Relaxed structures from a DFT study of gaseous VCp; name: (cyclopentadienyl)vanadium

They can include metastable forms and fragments. An ion may have rearranged or come apart. Learned potentials proposed many of the starting structures.

The neutral form of VCp (5 C, 5 H and 1 V atoms, quintet), relaxed in ωB97X-D3(BJ):
11
pbc="F F F"
V -0.175 -0.292 -1.73
C 0.704 0.993 -0.051
C -0.704 0.99 0.092
C -1.114 -0.339 0.358
C 0.041 -1.157 0.379
C 1.165 -0.334 0.126
H 1.318 1.853 -0.275
H -1.354 1.848 -0.003
H -2.132 -0.672 0.501
H 0.059 -2.225 0.542
H 2.191 -0.664 0.062

The cation of VCp (5 C, 5 H and 1 V atoms, charge +1, quartet), relaxed in ωB97X-D3(BJ):
11
pbc="F F F"
V -0.165 -0.285 -1.658
C 0.706 0.992 -0.067
C -0.706 0.991 0.073
C -1.119 -0.34 0.343
C 0.037 -1.161 0.369
C 1.166 -0.339 0.115
H 1.323 1.854 -0.278
H -1.354 1.853 -0.013
H -2.137 -0.669 0.5
H 0.056 -2.227 0.549
H 2.194 -0.668 0.067

The anion of VCp (5 C, 5 H and 1 V atoms, charge -1, sextet), relaxed in ωB97X-D3(BJ):
11
pbc="F F F"
V -0.181 -0.309 -1.812
C 0.704 0.99 -0.058
C -0.705 0.997 0.097
C -1.116 -0.335 0.353
C 0.041 -1.158 0.384
C 1.167 -0.338 0.134
H 1.322 1.851 -0.272
H -1.351 1.859 0.017
H -2.134 -0.666 0.507
H 0.057 -2.224 0.563
H 2.196 -0.666 0.087
